Relaxed surfaces of SrCaGa4O8 (Imm2)

Miller indices refer to the conventional cell with roughly a = 8.2 Å, b = 9.2 Å, c = 5.2 Å. A slab's termination, or an adsorbate's site, needn't be the most stable one. Unless it was free, the lattice is the bulk crystal's, which may come from another functional.

A (100) slab (3 Ca, 12 Ga, 24 O and 3 Sr atoms), relaxed in r2SCAN with the first 14 atoms held:
42
Lattice="5.1454 0 0 0 9.1065 0 0 0 25.995" pbc="T T F"
O 4.613 4.553 11.735
Ga 2.688 1.52 11.94
O 4.53 1.459 11.923
Ga 2.688 7.586 11.94
O 4.53 7.647 11.923
Ga 0.115 3.033 12.546
Ga 0.115 6.074 12.546
O 1.957 3.094 12.562
O 1.957 6.012 12.562
O 2.04 0 12.751
Sr 5.098 0 14.26
O 4.607 2.961 14.26
Ca 2.847 4.553 14.26
O 4.607 6.145 14.26
O 1.883 0 7.896
O 1.928 3.096 7.893
O 1.928 6.011 7.893
Ga 0.209 3.003 8.246
Ga 0.209 6.104 8.246
Ga 2.631 1.509 8.499
Ga 2.631 7.598 8.499
O 4.45 1.542 8.608
O 4.45 7.565 8.608
O 4.565 4.553 8.69
Ca 0.301 0 10.15
O 1.986 1.678 10.246
O 1.986 7.428 10.246
Sr 2.558 4.553 10.288
O 1.967 3.09 15.861
O 1.967 6.016 15.861
Ga 0.122 3.008 15.971
Ga 0.122 6.098 15.971
O 1.945 0 16.055
O 4.509 1.458 16.601
O 4.509 7.649 16.601
Ga 2.673 1.585 16.748
Ga 2.673 7.522 16.748
O 4.736 4.553 16.896
Sr 2.242 4.553 17.959
Ca 0.59 0 18.076
O 1.926 1.906 18.364
O 1.926 7.2 18.364

A (110) slab (4 Ca, 16 Ga, 32 O and 4 Sr atoms), relaxed in r2SCAN with the first 18 atoms held:
56
Lattice="5.1454 0 0 0 12.1676 0 0 0 27.4792" pbc="T T F"
O 4.607 4.599 11.776
O 2.034 10.683 11.776
O 4.613 1.733 12.61
O 2.04 7.817 12.61
Ga 0.115 3.409 13.011
O 1.957 3.374 12.958
Ga 2.688 9.493 13.011
O 4.53 9.457 12.958
Sr 2.525 0.732 13.74
Sr 5.098 6.816 13.74
Ga 2.688 4.139 14.468
O 4.53 4.174 14.521
Ga 0.115 10.222 14.468
O 1.957 10.257 14.521
O 2.04 5.814 14.869
O 4.613 11.898 14.869
O 2.034 2.948 15.704
O 4.607 9.032 15.704
O 0.579 2.065 7.137
Sr 5.094 12.08 7.992
Ga 5.102 3.189 8.273
O 4.624 9.668 8.386
Ga 2.927 9.529 8.707
O 4.669 4.814 8.823
O 2.158 11.22 8.79
O 4.433 2.136 9.67
O 2.038 8.382 9.717
Ga 0.116 5.613 10.352
O 4.528 11.681 10.516
Ga 2.683 11.807 10.482
O 1.932 5.55 10.555
Ca 0.265 9.437 10.715
Ca 2.887 3.467 10.819
O 4.521 7.217 10.932
Ga 0.079 1.147 11
O 1.916 1.234 10.975
Ga 2.677 7.159 10.961
O 1.948 0.331 16.548
Ga 0.104 0.388 16.518
O 4.488 6.313 16.504
Ga 2.651 6.401 16.479
Ca 0.314 4.081 16.66
Ca 2.837 10.278 16.764
O 4.505 1.997 16.924
Ga 0.11 7.908 16.998
O 1.955 8.034 16.964
Ga 2.688 1.935 17.128
O 1.86 5.412 17.809
O 4.611 11.333 17.763
O 2.096 2.733 18.656
O 4.731 8.495 18.69
Ga 0.355 10.186 18.772
O 2.051 10.047 19.093
Ga 2.529 4.358 19.206
Sr 2.521 7.635 19.487
O 3.152 5.482 20.342

A (011) slab (3 Ca, 12 Ga, 24 O and 3 Sr atoms), relaxed in r2SCAN with the first 14 atoms held:
42
Lattice="6.6054 0 0 -1.676 6.3892 0 0 0 27.6271" pbc="T T F"
Sr 4.62 1.532 12.18
O 0.669 2.435 12.403
O 2.743 5.124 12.403
Ca 0.354 4.823 12.46
O -1.429 6.198 13.209
Ga 1.089 1.325 13.813
Ga 3.924 5 13.813
O 2.885 0.964 13.997
O 4.729 3.354 13.997
O 0.766 4.505 14.775
Ga -0.585 3.383 15.309
Ga 1.509 6.097 15.309
O 0.404 1.833 15.447
O 3.259 5.534 15.447
O 2.435 0.885 7.994
O 4.691 3.809 7.994
Sr -1.489 6.245 8.115
Ca 2.632 3.065 8.206
O 0.803 4.477 8.71
Ga -0.662 3.467 9.255
Ga 1.408 6.15 9.255
O 0.068 1.817 9.602
O 3.189 5.862 9.602
O 2.901 2.858 10.469
Ga 1.426 1.799 10.844
Ga 3.551 4.553 10.844
O 2.324 0.199 10.922
O 5.327 4.091 10.922
Sr 2.675 3.033 16.558
Ca 6.589 0.013 16.813
O 2.405 0.201 16.924
O 5.346 4.012 16.924
O 4.785 1.405 17.493
Ga 3.702 0.138 18.278
Ga 5.735 2.774 18.278
O 0.932 2.398 18.355
O 2.846 4.88 18.355
O 6.462 0.111 19.543
Ga 1.341 1.091 19.511
Ga 4.214 4.815 19.511
O 2.963 0.584 19.884
O 5.116 3.375 19.884

A (310) slab (4 Ca, 16 Ga, 32 O and 4 Sr atoms), relaxed in r2SCAN with the first 23 atoms held:
56
Lattice="5.1454 0 0 2.5727 14.2433 0 0 0 25.7954" pbc="T T F"
O 1.957 5.285 11.032
Ga 5.261 5.339 11.065
O 4.607 11.574 11.119
O 4.613 3.651 11.412
Ca 2.847 13.1 11.57
O 2.04 8.306 11.727
O 2.034 0.384 12.021
Ga 2.688 6.618 12.075
O 4.53 6.672 12.107
Ga 5.261 11.156 12.783
O 7.103 11.22 12.785
Sr 2.525 3.224 12.859
Ga 2.688 9.534 12.936
O 4.53 9.471 12.934
O 7.103 14.019 13.611
Ga 5.261 14.073 13.644
O 2.034 6.064 13.698
O 4.613 12.385 13.991
Ca 5.42 7.591 14.149
O 4.613 2.796 14.307
O 2.034 9.117 14.6
Ga 5.261 1.108 14.654
O 1.957 1.162 14.687
Sr 4.985 0.184 8.184
O 4.347 11.055 8.266
O 4.541 2.559 8.511
Ga 2.692 10.63 8.797
O 1.924 9.112 8.91
O 4.737 13.932 9.067
Ca 3.128 4.359 9.196
O 7.043 12.237 9.313
O 4.667 5.908 9.438
Ga 5.193 12.127 9.458
Sr 5.163 8.336 10.126
O 1.973 2.517 10.24
Ga 5.272 2.464 10.176
Ga 2.726 0.858 10.404
O 4.571 0.728 10.522
O 4.543 5.576 15.372
Ga 2.717 5.777 15.402
Sr 2.635 12.057 15.353
O 1.991 4.067 15.529
Ga 5.314 3.964 15.657
O 4.529 0.224 16.198
O 4.49 9.123 16.216
Ga 2.683 8.735 16.289
Ca 2.9 2.296 16.462
O 2.142 7.05 16.541
Ga 5.407 10.398 17
O 5.059 2.762 17.124
O 4.928 12.143 17.07
O 2.023 10.254 17.159
Ga 0.212 0.996 17.748
O 1.996 0.803 17.811
Ga 5.677 13.624 17.815
O 7.051 14.089 18.852

A (211) slab (4 Ca, 16 Ga, 32 O and 4 Sr atoms), relaxed in r2SCAN with the first 24 atoms held:
56
Lattice="6.6054 0 0 -2.332 9.5469 0 0 0 27.0667" pbc="T T F"
O 0.128 1.042 11.299
Ga 3.185 7.203 11.328
Ga 1.419 2.264 11.779
Sr 4.62 3.636 11.959
O 2.885 5.538 12.054
Ca 0.026 8.639 12.147
Ga 1.089 5.241 12.329
O 2.415 8.482 12.41
O 2.77 1.375 12.648
Ga 5.928 0.302 12.78
O 0.669 3.534 12.884
O 0.404 6.599 13.371
O -1.757 8.867 13.696
O 5.263 1.651 13.845
Ga 3.513 1.327 14.326
O 4.729 4.712 14.297
Ga -0.585 5.934 14.777
Sr 2.616 7.306 14.957
Ca 0.354 2.763 15.145
O 0.881 9.208 15.052
Ga -0.915 8.911 15.327
O 2.743 2.605 15.408
O 0.766 5.045 15.646
Ga 3.924 3.972 15.778
O 0.7 3.836 7.954
O 4.341 0.354 8.242
O -0.343 7.501 8.363
Ga -0.81 3.768 8.771
Ga 1.127 8.429 8.898
O 4.527 5.07 9.088
Sr -2.202 9.529 9.128
Ca 2.172 4.899 9.189
Ga 3.566 1.53 9.55
O 2.394 7.293 9.639
Ga -0.942 6.398 9.682
O 5.153 2.42 9.775
O 2.574 0.066 10.104
O 2.483 2.888 10.361
O 0.216 5.261 10.656
O -1.686 7.567 10.912
O -1.342 7.202 15.912
O 0.521 0.634 16.297
O 5.211 3.034 16.707
O 3.201 5.394 16.767
Ga 1.454 5.178 17.332
Ga 0.044 0.233 17.985
O 3.046 8.327 18.019
Ca 4.788 6.325 18.129
O 1.209 3.598 18.211
O 0.641 6.6 18.184
Sr 3.225 2.261 18.339
Ga 1.215 8.302 18.25
Ga -0.585 3.241 18.434
O -0.161 9.441 18.493
O 5.833 1.476 18.989
O 4.776 4.338 19.106

A (100) slab (6 Ca, 24 Ga, 48 O and 6 Sr atoms), relaxed in r2SCAN with the first 36 atoms held:
84
Lattice="10.2907 0 0 5.1454 9.1065 0 0 0 27.5046" pbc="T T F"
Ca 4.871 0 11.735
Ca 10.016 0 11.735
O 3.111 1.592 11.735
O 8.257 1.592 11.735
Sr 2.62 4.553 11.735
Sr 7.766 4.553 11.735
O 8.257 7.515 11.735
O 13.402 7.515 11.735
O 5.678 4.553 13.244
O 10.824 4.553 13.244
Ga 2.457 1.52 13.449
O 5.761 1.459 13.433
Ga 7.603 1.52 13.449
O 10.906 1.459 13.433
O 5.761 7.647 13.433
Ga 7.603 7.586 13.449
O 10.906 7.647 13.433
Ga 12.748 7.586 13.449
Ga 5.03 3.033 14.055
Ga 10.175 3.033 14.055
O 3.188 3.094 14.072
O 8.333 3.094 14.072
O 8.333 6.012 14.072
O 13.479 6.012 14.072
Ga 5.03 6.074 14.055
Ga 10.175 6.074 14.055
O 3.105 0 14.26
O 8.251 0 14.26
Sr 0.048 0 15.77
Sr 5.193 0 15.77
O 5.684 2.961 15.77
O 10.829 2.961 15.77
Ca 7.444 4.553 15.77
Ca 12.589 4.553 15.77
O 5.684 6.145 15.77
O 10.829 6.145 15.77
O 11.036 6.15 7.594
O 10.933 2.617 7.777
Ca 12.25 4.471 7.9
Sr 0.29 0.318 8.093
O 2.699 0.084 9.074
Ga 10.188 6.178 9.148
Ga 10.099 3.109 9.337
O 13.523 9.079 9.26
O 3.243 3.098 9.43
O 8.371 6.04 9.413
O 13.516 6.044 9.355
O 8.282 3.123 9.464
Ga 4.959 2.948 9.864
Ga 4.908 6.12 9.89
Ga 7.685 1.509 9.998
O 10.941 4.594 10.021
O 5.812 7.618 9.96
Ga 7.722 7.604 9.976
Ga 12.651 7.614 9.979
O 5.833 1.461 10.078
Ga 2.339 1.574 10.054
O 10.874 7.576 10.217
O 10.813 1.584 10.268
O 5.604 4.547 10.374
O 13.322 9.1 17.131
O 8.241 6.137 17.236
O 3.156 3.023 17.288
O 13.551 6.014 17.426
O 3.223 0.041 17.484
Ga 4.933 3.06 17.525
O 8.385 3.065 17.545
Ga 10.294 3.05 17.529
Ga 5.113 6.062 17.507
Ga 10.057 6.128 17.45
Ga 7.481 1.566 17.615
Ga 12.677 7.502 17.64
O 5.709 7.676 18.041
O 5.798 1.491 18.15
O 10.944 1.487 18.091
O 10.961 7.651 18.075
O 5.805 4.526 18.245
Ga 7.526 7.662 18.167
Ga 2.469 1.625 18.356
O 10.417 4.637 18.43
Sr 8.008 4.871 19.411
Ca 9.678 9.024 19.604
O 8.361 7.171 19.727
O 3.318 1.597 19.911
